Relaxed surfaces of Ce3MnC3 (Cmcm)

Miller indices refer to the conventional cell with roughly a = 8.5 Å, b = 10.2 Å, c = 5.3 Å. A slab's termination, or an adsorbate's site, needn't be the most stable one. Unless it was free, the lattice is the bulk crystal's, which may come from another functional.

A (001) slab (12 C, 12 Ce and 4 Mn atoms), relaxed in r2SCAN:
28
Lattice="6.6562 0 0 -1.1769 6.5513 0 0 0 23.5925" pbc="T T F"
Ce 0.611 2.703 7.829
Ce 2.927 5.472 7.829
Ce -0.291 5.81 7.792
C 5.716 0.786 7.879
Mn 4.235 2.025 7.936
C 2.579 1.063 7.96
C 4.889 3.825 7.96
C 0.593 2.784 10.366
Mn 1.195 4.567 10.379
C 2.844 5.476 10.366
C -0.248 5.774 10.4
Ce 5.735 0.77 10.5
Ce 2.58 1.145 10.492
Ce 4.809 3.81 10.492
Ce 0.67 2.742 13.103
Ce 2.899 5.407 13.103
Ce -0.256 5.781 13.095
C 5.727 0.777 13.195
C 2.635 1.076 13.229
Mn 4.284 1.984 13.216
C 4.886 3.768 13.229
C 0.59 2.727 15.635
C 2.9 5.488 15.635
Mn 1.244 4.526 15.659
C -0.237 5.765 15.716
Ce 5.77 0.741 15.803
Ce 2.552 1.079 15.767
Ce 4.868 3.849 15.767

A (010) slab (18 C, 18 Ce and 6 Mn atoms), relaxed in r2SCAN:
42
Lattice="5.3417 0 0 0 8.5407 0 0 0 28.5104" pbc="T T F"
Ce 1.335 0 7.36
C 4.006 0 7.846
Ce 4.006 2.394 7.868
Ce 4.006 6.146 7.868
C 1.335 2.448 8.066
C 1.335 6.092 8.066
Mn 1.335 4.27 8.639
Mn 4.006 0 9.733
C 4.006 1.813 10.337
C 4.006 6.728 10.337
Ce 1.335 1.713 10.438
Ce 1.335 6.828 10.438
C 1.335 4.27 10.509
Ce 4.006 4.27 10.491
Ce 4.006 1.723 12.944
Ce 1.335 4.27 12.903
C 4.006 4.27 12.914
Ce 4.006 6.818 12.944
C 1.335 1.729 13.043
C 1.335 6.812 13.043
Mn 1.335 0 13.733
Mn 4.006 4.27 14.778
C 4.006 2.542 15.467
C 4.006 5.999 15.467
C 1.335 0 15.597
Ce 4.006 0 15.608
Ce 1.335 2.548 15.566
Ce 1.335 5.993 15.566
Ce 1.335 0 18.02
C 4.006 0 18.002
Ce 4.006 2.557 18.073
Ce 4.006 5.983 18.073
C 1.335 2.457 18.174
C 1.335 6.083 18.174
Mn 1.335 4.27 18.778
Mn 4.006 0 19.872
C 4.006 1.822 20.445
C 4.006 6.719 20.445
Ce 1.335 1.876 20.643
Ce 1.335 6.665 20.643
C 1.335 4.27 20.665
Ce 4.006 4.27 21.151

A (112) slab (30 C, 30 Ce and 10 Mn atoms), relaxed in r2SCAN:
70
Lattice="6.6562 0 0 2.3538 14.1497 0 0 0 28.8098" pbc="T T F"
Ce 5.11 6.498 8.008
Ce 2.068 6.306 8.071
C 6.849 4.902 8.623
C 3.672 4.701 8.76
Mn 5.358 3.734 9.148
Ce 1.731 3.106 9.283
C 2.925 9.786 9.56
Ce 7.132 9.294 9.707
C 6.076 2.091 9.842
Mn 3.492 8.261 10.029
Ce 4.098 0.6 10.314
C 5.215 7.57 10.253
Ce 0.906 0.225 10.387
C 2.024 7.212 10.412
C 8.067 13.033 11.026
Ce 6.847 5.878 11.054
Ce 3.712 5.425 11.244
C 5.057 12.798 11.21
Ce 3.074 11.208 11.542
Mn 6.647 11.911 11.526
C 1.729 3.964 11.705
C 7.209 10.154 12.042
Ce 5.994 3.043 12.196
Mn 2.37 2.326 12.372
C 4.027 1.483 12.711
Ce 5.204 8.627 12.73
C 0.938 1.197 12.826
Ce 2.084 8.27 12.863
C 6.871 6.86 13.518
Ce 8.104 13.942 13.475
C 3.786 6.561 13.623
Ce 4.951 13.615 13.618
Mn 5.438 5.764 14.004
C 2.979 12.032 14.143
Ce 1.806 5.028 14.281
Ce 7.205 11.14 14.529
C 6.032 4.137 14.667
Mn 3.573 10.404 14.806
Ce 4.06 2.553 15.192
C 5.225 9.607 15.187
Ce 0.907 2.226 15.335
C 2.14 9.308 15.291
Ce 6.927 7.898 15.947
C 5.72 0.821 15.984
C 2.63 0.536 16.099
Ce 3.807 7.541 16.08
Mn 6.64 13.842 16.438
Ce 3.017 13.125 16.614
C 1.802 6.014 16.767
C 7.282 12.204 17.105
Mn 2.364 4.257 17.283
Ce 5.937 4.96 17.268
C 3.954 3.371 17.6
Ce 5.298 10.743 17.565
C 0.944 3.136 17.784
Ce 2.164 10.29 17.756
Ce 5.751 1.794 18.423
C 6.987 8.957 18.397
Ce 2.559 1.419 18.496
C 3.796 8.597 18.557
Mn 5.518 7.908 18.781
C 2.935 14.077 18.968
Ce 1.879 6.875 19.102
C 6.085 6.382 19.249
Ce 7.279 13.063 19.526
Mn 3.653 12.434 19.662
C 5.339 11.467 20.049
C 2.161 11.267 20.187
Ce 6.943 9.863 20.738
Ce 3.9 9.67 20.802

A (111) slab (18 C, 18 Ce and 6 Mn atoms), relaxed in r2SCAN:
42
Lattice="6.6562 0 0 1.1769 8.453 0 0 0 27.3758" pbc="T T F"
Ce 5.158 5.168 7.991
Ce 2.105 4.976 8.087
C 1.758 0.259 8.568
Ce 7.173 8.27 8.855
C 6.858 3.804 9.016
C 3.778 3.657 9.195
Mn 3.522 7.381 9.448
Mn 5.413 2.839 9.851
C 5.256 6.787 9.857
Ce 1.846 2.205 10.046
C 2.055 6.481 10.104
C 6.057 1.295 10.839
Ce 6.889 5.369 11.112
Ce 3.741 5.006 11.409
Ce 4.035 0.044 11.918
Ce 2.104 8.192 12.161
C 1.764 3.726 12.333
Ce 6.02 2.952 12.948
C 6.881 7.033 13.177
Mn 2.38 2.352 13.424
C 3.804 6.764 13.367
C 4.03 1.691 14.007
Mn 5.453 6.103 13.95
C 0.953 1.421 14.197
Ce 1.814 5.502 14.426
C 6.07 4.728 15.041
Ce 5.73 0.262 15.213
Ce 3.799 8.41 15.456
Ce 4.093 3.448 15.966
Ce 0.944 3.086 16.262
C 1.777 7.159 16.534
C 5.779 1.973 17.27
Ce 5.987 6.25 17.328
C 2.578 1.667 17.516
Mn 2.421 5.615 17.523
Mn 4.312 1.072 17.925
C 4.056 4.797 18.179
C 0.975 4.65 18.358
Ce 0.661 0.184 18.518
C 6.075 8.195 18.807
Ce 5.729 3.478 19.287
Ce 2.676 3.286 19.382
